Relaxed structures: amorphous Ge11In7Se82

A learned potential made each cell by melting and quenching, and DFT then relaxed it at 0 K.

A cell of the glass, with its volume free (Ge11In6Se80), relaxed in r2SCAN+rVV10:
97
Lattice="14.2528 0 0 0 14.2528 0 0 0 14.2528" pbc="T T T"
Se 10.653 4.023 0.298
Se 7.324 5.864 0.301
Se 0.102 6.303 0.667
Ge 5.082 6.273 0.939
Se 0.651 9.751 0.889
Se 8.791 11.367 1.103
Se 3.504 1.486 1.351
Se 10.161 7.944 1.45
Ge 2.234 13.715 1.543
In 11.713 1.805 1.635
Se 14.236 2.412 1.586
In 11.252 10.575 1.618
In 11.843 5.872 1.684
Se 4.658 8.495 1.702
Se 8.477 0.973 1.895
Se 3.81 12.023 1.952
Se 11.827 13.233 2.272
Se 7.978 5.488 2.548
Ge 9.467 13.128 2.497
Se 4.462 4.808 2.736
Se 1.037 5.246 2.718
Se 6.551 3.699 2.975
Se 0.583 10.416 3.087
Se 1.069 0.077 3.571
Se 2.007 7.118 3.723
Se 10.767 2.266 4.029
Se 11.365 9.752 4.106
Se 5.326 0.615 4.174
Ge 4.163 12.802 4.164
Se 11.899 5.851 4.275
Se 0.181 8.471 4.401
Se 12.568 3.613 4.612
Se 8.816 12.887 4.782
Se 8.071 8.386 4.905
Se 6.125 7.06 5.004
Se 1.989 12.784 5.143
Se 5.508 11.125 5.168
Ge 10.686 11.555 5.441
Se 1.531 3.304 5.558
Se 3.618 9.705 5.579
Se 12.627 12.891 5.939
Se 3.638 4.213 6.013
Se 9.546 4.921 6.308
Se 6.063 0.488 6.406
Ge 9.121 7.226 6.707
Se 4.86 8.074 6.71
Se 13.81 6.389 7.105
Se 11.119 8.436 7.274
In 4.366 2.172 7.462
Se 7.854 3.749 7.549
Ge 0.343 4.147 7.493
Se 9.932 10.478 7.461
Se 11.314 1.777 7.784
Se 11.972 13.767 8.021
Se 2.073 1.022 8.062
Se 3.389 12.033 8.452
Se 7.787 7.504 8.661
Se 5.67 11.401 8.741
Se 13.07 2.875 8.853
Se 8.786 13.358 8.858
Se 2.283 6.534 9.245
Se 0.064 7.252 9.252
Se 1.869 4.214 9.36
Ge 7.662 5.257 9.355
Se 12.722 10.856 9.373
Se 6.594 13.458 9.628
Se 5.748 2.439 9.692
Se 3.04 14.016 9.766
Se 5.567 4.694 10.334
Se 4.823 8.254 10.418
Se 1.922 10.344 10.587
Se 11.159 5.698 10.721
Se 0.18 11.866 10.661
Se 10.879 10.633 10.827
Se 6.04 10.206 10.881
Se 9.946 12.771 10.867
Se 8.992 4.981 11.339
Se 12.763 1.523 11.815
Se 2.694 2.233 11.938
Se 1.345 8.647 12.229
Se 9.41 1.36 12.411
In 12.249 4.115 12.503
Ge 3.642 8.128 12.528
Se 12.006 7.952 12.605
Se 4.628 13.281 12.612
Se 0.392 5.057 12.937
Se 3.697 5.899 13.283
Se 11.365 0.388 13.412
Ge 4.256 1.234 13.383
Se 6.304 2.449 13.355
Se 9.814 7.977 13.376
In 0.726 1.546 13.525
Se 6.666 12.753 13.719
Se 12.891 10.169 13.791
Ge 7.691 0.643 13.925
Se 5.019 9.535 13.877
Se 0.933 13.214 13.912

A cell of the glass, with its volume free (Ge11In8Se83), relaxed in r2SCAN+rVV10:
102
Lattice="14.5465 0 0 0 14.5465 0 0 0 14.5465" pbc="T T T"
Se 5.4 1.115 0.342
Se 9.233 3.896 0.865
Se 0.409 10.325 0.892
Se 13.272 3.75 1.235
Se 2.742 13.435 1.303
Se 13.177 14.021 1.303
Se 5.766 4.764 1.515
Se 7.987 8.56 1.629
Se 8.287 10.972 1.638
Se 2.731 3.098 1.825
Se 6.239 11.846 2.109
Se 7.959 5.314 2.239
In 4.696 7.171 2.187
Ge 1.732 11.621 2.381
Se 6.349 1.046 2.472
Se 14.329 8.655 2.454
In 12.6 1.571 2.677
Se 10.675 6.924 2.941
In 1.982 0.737 2.979
In 0.747 4.194 3.155
Se 3.386 10.108 3.187
Se 9.52 14.108 3.283
Se 10.144 1.778 3.537
In 4.889 3.046 3.475
Se 6.658 8.269 3.521
Ge 1.747 8.534 3.838
Se 11.811 5.051 3.85
Se 2.809 6.428 3.93
Se 0.441 12.569 4.144
Se 11.666 11.113 4.18
Se 0.062 1.849 4.383
Se 13.893 5.908 4.512
Se 6.456 12.484 4.491
Se 11.343 13.339 4.66
Se 3.787 0.854 4.89
Se 9.6 7.482 4.992
Se 8.152 11.185 5.371
Se 5.19 4.584 5.594
Se 6.999 1.144 5.893
Se 1.133 9.007 6.098
Ge 1.164 11.387 6.093
Se 11.521 8.12 6.213
Se 11.156 10.387 6.43
Se 12.193 2.636 6.524
Se 4.928 8.927 6.51
Se 3.239 12.44 6.592
Se 8.9 4.384 6.666
Ge 6.781 3.364 6.796
In 2.627 2.078 6.857
Se 8.934 0.476 7.051
Se 1.601 4.415 7.088
Ge 6.975 9.982 7.115
Se 13.762 14.118 7.075
Ge 10.084 2.536 7.569
Se 14.171 11.947 7.817
Se 8.407 8.247 7.939
Ge 4.099 10.686 7.906
In 14.096 3.252 8.213
Se 0.793 0.783 8.402
Se 4.779 1.137 8.381
Se 6.545 6.877 8.548
Se 14.013 7.643 8.841
Se 6.164 11.457 8.799
Se 6.114 3.074 9.091
Se 10.049 12.687 9.226
Se 2.448 10.065 9.49
Se 10.09 2.417 9.929
Se 10.839 10.516 9.916
Se 7.671 5.399 10.004
Se 3.495 8.069 10.116
Se 11.233 4.479 10.181
Se 2.352 4.298 10.259
Se 12.162 7.651 10.278
Se 3.479 1.018 10.392
Se 3.189 13.214 10.38
In 1.269 6.671 10.503
Se 13.477 3.927 10.62
Se 12.83 13.778 10.585
Se 8.685 13.508 10.938
Ge 12.338 11.606 11.422
Se 14.328 10.457 11.893
Se 6.636 5.662 12.137
Se 0.017 14.154 12.138
Ge 13.273 8.363 12.286
Se 5.328 3.718 12.366
Se 3.04 4.142 12.532
Se 5.402 10.011 12.543
Se 3.374 12.951 12.69
Ge 10.085 13.864 12.858
Se 0.46 6.983 12.967
Se 5.63 12.288 13.023
Se 11.172 1.43 13.107
Se 7.23 1.209 13.417
Se 11.283 11.947 13.547
Se 9.884 5.162 13.557
Ge 13.304 0.701 13.849
Se 3.416 9.643 13.829
Se 11.526 8.518 13.924
Se 0.023 2.694 14.076
Se 3.782 7.415 14.32
Se 8.288 13.892 14.434
Se 11.788 6.24 14.483

A cell of the glass, with its volume free (Ge11In6Se80), relaxed in r2SCAN+rVV10:
97
Lattice="14.1685 0 0 0 14.1685 0 0 0 14.1685" pbc="T T T"
Se 3.989 10.36 0.131
Se 10.792 12.007 0.169
Se 12.433 3.664 0.272
Se 0.194 10.975 0.495
Se 2.064 2.722 0.732
Ge 2.72 0.416 0.817
Se 9.499 1.043 0.757
Se 4.987 14.06 0.941
Se 13.489 13.256 1.221
Se 2.488 9.027 1.295
Se 5.551 3.744 1.415
Ge 3.873 7.058 1.433
Se 9.433 8.536 1.354
Se 9.065 4.988 1.513
Se 7.322 11.839 1.748
Ge 9.499 10.837 1.792
Se 6.035 7.784 1.876
Se 13.135 2.379 2.173
Ge 9.325 2.815 2.307
Se 1.339 13.376 2.394
Ge 3.434 3.672 2.452
Se 13.163 8.563 2.657
In 6.883 5.51 2.873
In 5.735 1.332 2.996
Se 2.667 5.83 3.07
Se 12.983 6.3 3.386
Se 11.411 2.9 3.639
Se 10.648 11.173 3.849
Se 8.036 2.01 4.104
Se 9.655 13.387 4.177
Se 3.636 2.272 4.302
Se 0.391 9.474 4.315
Se 3.679 10.514 4.511
Se 3.747 12.881 4.698
Se 6.015 13.318 4.659
Se 9.97 7.243 4.829
Se 7.338 9.865 4.957
Se 13.21 13.784 5.004
Se 6.729 5.165 5.41
Ge 13.333 6.747 5.74
Se 10.05 5.21 5.85
In 7.505 7.522 6.096
Se 13.054 9.095 6.083
Ge 11.066 13.921 6.062
Se 1.14 3.875 6.171
Ge 5.361 10.173 6.177
Se 1.379 6.183 6.425
Se 10.807 2.055 6.715
Se 0.507 13.903 6.838
Se 5.778 2.136 6.922
Se 9.146 11.135 7.033
Se 12.015 5.441 7.21
Se 1.477 11.804 7.162
Se 5.023 8.114 7.288
Se 5.521 12.063 7.668
Se 7.509 0.756 7.856
Se 3.899 1.161 7.92
Se 10.893 12.488 7.949
Se 4.052 4.925 8.249
Se 0.565 3.201 8.35
Se 8.82 8.007 8.497
Se 9.342 1.997 8.573
Se 0.193 10.557 8.719
Se 7.468 11.255 8.742
Ge 2.857 3.002 9.053
Se 6.941 5.078 9.151
Se 9.232 5.806 9.194
Se 2.266 8.113 9.354
In 6.305 7.886 9.764
Se 13.366 0.431 9.946
Se 3.624 6.364 10.113
Se 0.064 7.461 10.145
Se 5.11 10.201 10.702
Se 0.716 11.566 10.796
Se 12.224 2.115 11.03
Se 9.54 10.417 11.109
Se 12.877 12.652 11.245
Se 3.001 2.876 11.425
Se 0.442 5.552 11.408
Se 9.268 14.111 11.387
Se 3.611 0.584 11.58
In 7.441 4.734 11.808
Se 9.885 3.801 12.048
Se 11.225 7.01 12.083
Se 3.542 9.347 12.154
Se 6.885 7.245 12.369
Se 6.492 2.418 12.514
Ge 9.123 12.128 12.67
Ge 8.762 1.855 12.803
Se 13.788 2.748 12.806
In 9.179 8.521 12.898
Se 1.909 13.832 12.851
Se 13.474 9.598 13.056
Se 3.597 5.943 13.49
Se 1.189 6.24 13.534
Se 7.1 11.269 13.643
Se 12.532 7.503 13.935

A cell of the glass, with its volume free (Ge11In8Se84), relaxed in r2SCAN+rVV10:
103
Lattice="14.6342 0 0 0 14.6342 0 0 0 14.6342" pbc="T T T"
Se 11.958 3.536 0.174
Se 3.395 10.673 0.191
Se 6.878 8.655 0.382
Se 6.304 2.526 0.729
In 6.49 5.188 0.688
Se 2.865 0.036 0.934
Ge 9.765 3.63 1.113
Se 11.942 11.481 1.152
Se 2.309 3.437 1.282
Se 8.929 5.802 1.311
Ge 5.294 10.157 1.484
Se 12.969 5.143 1.586
Ge 2.862 5.763 1.721
Se 6.527 12.09 2.062
Se 8.95 14.326 2.218
Se 5 5.892 2.649
Se 4.21 0.458 2.785
Se 10.157 2.688 3.33
Se 1.134 2.973 3.297
Se 13.209 14.335 3.348
Se 1.356 6.512 3.426
Se 1.803 11.959 3.355
Se 8.171 1.472 3.564
Se 4.496 9.44 3.597
Se 12.979 4.216 3.72
Se 7.837 7.825 3.794
Se 9.753 12.914 3.93
Se 11.145 9.946 4.233
Se 13.02 8.49 4.392
Ge 3.255 13.576 4.37
Se 6.614 9.715 4.579
Ge 0.201 13.126 4.642
Se 1.968 4.644 4.707
Se 11.199 5.381 4.893
Se 11.437 14.249 4.882
Se 5.355 13.006 5.311
Se 7.308 3.659 5.543
In 6.907 6.255 5.714
Se 5.092 2.91 5.766
Se 1.658 14.553 5.86
Se 4.406 6.915 6.005
Se 9.714 9.177 6.031
Se 0.049 9.729 5.952
Se 12.557 6.868 6.06
Se 13.635 11.722 6.227
Se 7.842 0.047 7.242
Se 3.233 10.496 7.383
Ge 4.642 12.359 7.495
Se 1.412 7.242 7.697
In 5.324 8.897 7.713
Se 10.53 12.363 7.69
In 5.598 1.275 7.754
Se 7.729 7.743 7.775
Se 10.929 10.062 7.858
Se 10.984 1.832 8.099
Se 0.648 3.541 8.059
In 3.639 5.938 8.322
Se 12.89 0.48 8.41
Se 6.713 11.403 8.37
Se 3.813 14.218 8.631
Se 6.332 4.757 8.816
Se 2.702 3.62 9.241
Ge 8.46 14.578 9.487
Ge 14.284 2.021 9.61
Se 5.812 2.788 9.944
Se 12.701 8.048 9.865
Se 0.821 11.124 9.879
Se 9.923 12.737 9.948
Se 9.678 1.914 10.045
Se 11.916 4.593 10.032
In 0.819 7.772 10.078
Se 4.505 7.813 10.116
Se 13.108 11.67 10.288
Se 9.285 7.305 10.441
Se 1.235 0.646 10.733
In 6.81 6.635 10.727
Ge 6.412 12.012 10.695
Se 6.747 14.35 11.129
Se 4.184 11.408 11.216
Se 0.98 5.359 11.335
Se 12.938 2.923 11.356
Se 12.377 9.869 11.464
Ge 12.255 6.358 11.576
Se 1.328 9.738 11.676
Se 7.974 10.513 11.75
Se 3.467 13.413 12.165
Se 10.27 7.047 12.633
Se 5.97 5.13 12.731
In 3.302 5.293 12.749
Se 1.412 1.795 12.799
Se 3.589 2.678 12.79
Se 6.384 9.034 12.759
Se 13.108 14.503 12.754
Se 14.123 6.265 13.031
Se 9.68 13.243 13.35
Se 11.227 0.071 14.203
Se 14.601 13.436 14.238
Se 8.409 2.121 14.444
Se 10.194 11.046 14.4
Se 13.862 11.237 14.378
Ge 4.039 12.932 14.414
Se 2.609 7.122 14.457
Se 6.388 13.095 14.568

A cell of the glass, with its volume free (Ge11In6Se80), relaxed in r2SCAN+rVV10:
97
Lattice="14.2464 0 0 0 14.2464 0 0 0 14.2464" pbc="T T T"
Se 5.966 6.909 0.034
Ge 1.646 12.27 0.067
Se 8.668 3.916 0.33
Ge 8.141 6.233 0.553
In 7.482 12.799 0.643
Se 6.168 0.807 0.747
Se 12.656 13.702 0.667
Se 2.396 0.222 0.761
Se 12.117 9.469 0.968
In 10.892 11.794 0.98
Ge 1.17 4.509 1.08
Se 11.729 5.137 1.083
Se 12.28 2.873 1.181
Se 6.241 10.581 1.161
Se 13.73 6.304 1.412
Se 4.334 0.061 2.073
Se 1.47 11.233 2.222
In 4.981 6.484 2.425
Se 9.334 13.313 2.499
Se 4.383 3.939 2.59
Ge 13.68 10.073 2.584
Se 8.653 6.029 2.916
Se 3.155 8.271 2.917
Se 2.148 4.144 3.238
Se 7.755 2.133 3.289
Se 9.232 9.387 3.469
Se 12.177 0.479 3.834
Se 14.112 1.85 3.79
Se 0.025 7.92 3.822
Se 6.901 6.949 4.175
Se 5.68 11.322 4.284
Se 12.624 11.332 4.282
In 8.353 11.671 4.291
Se 9.605 3.194 4.422
Ge 11.105 9.579 4.836
Se 6.81 0.781 4.88
Se 12.254 7.459 4.942
Se 2.333 13.725 4.916
Ge 3.373 8.656 5.229
Se 10.738 1.42 5.428
Se 5.515 4.168 5.55
Se 4.803 2.013 5.632
Se 1.665 10.281 5.6
Se 1.014 1.341 5.73
Se 5.667 9.463 5.656
Se 9.821 12.4 6.336
Se 9.468 6.126 6.372
Se 2.987 6.803 6.641
Se 3.776 13.285 6.687
Se 10.359 10.211 7.024
Ge 2.466 11.43 7.521
Se 6.367 4.479 7.843
Se 10.912 4.963 7.756
Se 6.161 6.784 7.78
Se 8.384 7.664 7.781
Se 12.896 11.616 8.133
Se 6.724 11.887 8.401
Se 9.697 2.962 8.512
Se 3.359 3.144 8.646
Se 0.723 12.695 8.557
Se 7.804 13.981 8.61
Ge 2.632 8.033 8.71
Se 11.466 1.581 8.838
Se 1.485 1.753 8.777
Se 0.393 8.794 8.793
Se 3.897 10.054 8.828
Se 6.031 1.261 8.899
Se 13.999 4.877 9.055
Se 7.813 10.355 9.829
Ge 13.581 7.016 9.904
Se 11.283 7.72 9.933
Se 11.623 11.569 10.092
In 2.082 4.776 10.248
Se 3.61 6.855 10.451
Se 3.25 13.65 10.818
Se 1.462 0.978 11.006
Se 7.522 4.997 11.016
Se 12.043 1.93 11.228
Ge 6.213 1.677 11.255
Se 11.862 9.555 11.32
Se 6.325 9.452 11.382
Se 11.299 4.07 11.579
Se 8.496 1.306 11.902
Se 5.622 3.916 11.904
Se 0.068 6.564 12.134
Ge 9.017 3.603 12.229
Se 4.817 0.099 12.437
Se 2.44 3.317 12.473
Se 2.971 11.066 12.692
Se 9.256 11.854 13.117
Se 13.865 12.701 13.16
Se 0.546 8.526 13.371
Se 9.578 7.641 13.614
Se 2.853 8.909 13.621
In 7.818 9.601 13.556
Se 2.814 5.3 13.865
Se 0.007 2.855 14.035

A cell of the glass, with its volume free (Ge11In8Se84), relaxed in r2SCAN+rVV10:
103
Lattice="14.6063 0 0 0 14.6063 0 0 0 14.6063" pbc="T T T"
Se 1.727 1.4 0.045
Se 13.306 14.038 0.045
Se 8.619 2.234 0.101
Se 10.949 2.37 0.074
Se 3.54 2.895 0.258
Se 9.523 7.549 0.316
Se 12.327 10.015 0.313
Se 10.971 5.687 0.367
Se 6.071 6.002 1.022
Ge 3.655 11.778 1.097
Ge 14.273 6.524 1.286
Se 4.521 7.7 1.33
Se 10.798 11.362 1.494
Se 4.57 13.925 1.457
Se 1.39 4.892 1.714
Se 0.953 8.46 1.881
Se 7.991 7.016 2.001
Ge 12.408 13.053 1.999
Se 7.967 1.375 2.21
Ge 13.725 9.924 2.222
Se 12.221 6.002 2.355
Se 14.475 12.118 2.761
Se 7.21 10.897 2.999
Se 0.545 1.097 3.058
In 3.107 0.574 3.177
Se 3.322 10.667 3.153
Se 11.443 0.1 3.376
Se 7.531 3.357 3.382
Se 4.378 2.815 3.602
Se 9.756 4.204 3.559
In 5.484 8.86 3.559
Se 0.93 4.303 3.965
Se 12.579 9.232 4.193
In 5.262 12.146 4.421
Se 5.855 6.35 4.537
Se 0.125 6.477 4.595
Se 9.443 8.293 4.67
Se 10.433 13.306 5.02
Se 6.945 14.188 5.103
Se 0.403 1.248 5.437
Se 14.593 9.516 5.382
Se 3.253 13.774 5.405
In 7.914 10.212 5.487
Se 13.287 2.79 5.631
Se 10.146 4.697 5.796
Se 4.62 2.753 5.942
Se 5.371 10.023 6.117
Ge 5.094 0.446 6.28
Se 13.388 6.019 6.432
Ge 9.03 6.758 6.36
Se 14.46 13.15 6.48
Se 6.659 6.469 6.712
Se 9.18 1.476 6.906
In 12.035 13.873 6.986
Se 13.933 10.882 7.14
Se 11.726 1.951 7.362
Se 8.999 11.579 7.415
Se 1.811 4.201 7.697
Se 2.184 7.814 7.65
Se 11.689 8.78 7.8
Ge 0.546 6.183 8.036
In 7.895 13.869 8.019
Se 8.01 3.093 8.137
Se 2.807 11.78 8.305
Se 10.117 7.14 8.474
Se 5.415 14.477 8.517
Se 3.828 5.004 8.663
Se 1.304 0.578 8.978
In 1.362 9.794 9.075
In 10.868 10.747 9.292
Se 11.672 13.231 9.483
Se 4.574 3.011 9.725
Se 5.049 9.961 9.815
Se 6.486 8.16 10.039
Ge 1.962 13.116 10.006
Se 13.989 6.476 10.098
Se 9.236 14.048 10.372
Ge 8.263 2.504 10.48
Se 13.491 4.165 10.491
Se 10.599 1.993 10.642
Se 13.913 10.223 10.609
Se 1.649 1.987 10.804
Se 11.176 4.362 10.917
Se 3.204 9.437 11.272
Se 7.166 0.663 11.368
Se 7.628 4.541 11.523
Se 2.239 5.991 11.498
Se 0.215 12.224 11.46
Se 3.675 13.519 11.616
Ge 5.339 3.837 11.85
Se 10.627 9.934 11.753
Se 14.152 1.455 11.866
Se 7.346 8.262 12.234
Se 8.417 10.311 12.421
Se 4.404 5.895 12.545
Ge 3.391 11.418 12.686
Se 1.387 7.449 13.149
Se 11.478 0.348 13.53
Se 5.232 2.032 13.455
Se 13.78 6.677 13.586
Se 0.074 2.815 13.693
Se 5.243 10.94 14.12
Se 1.702 11.626 14.344
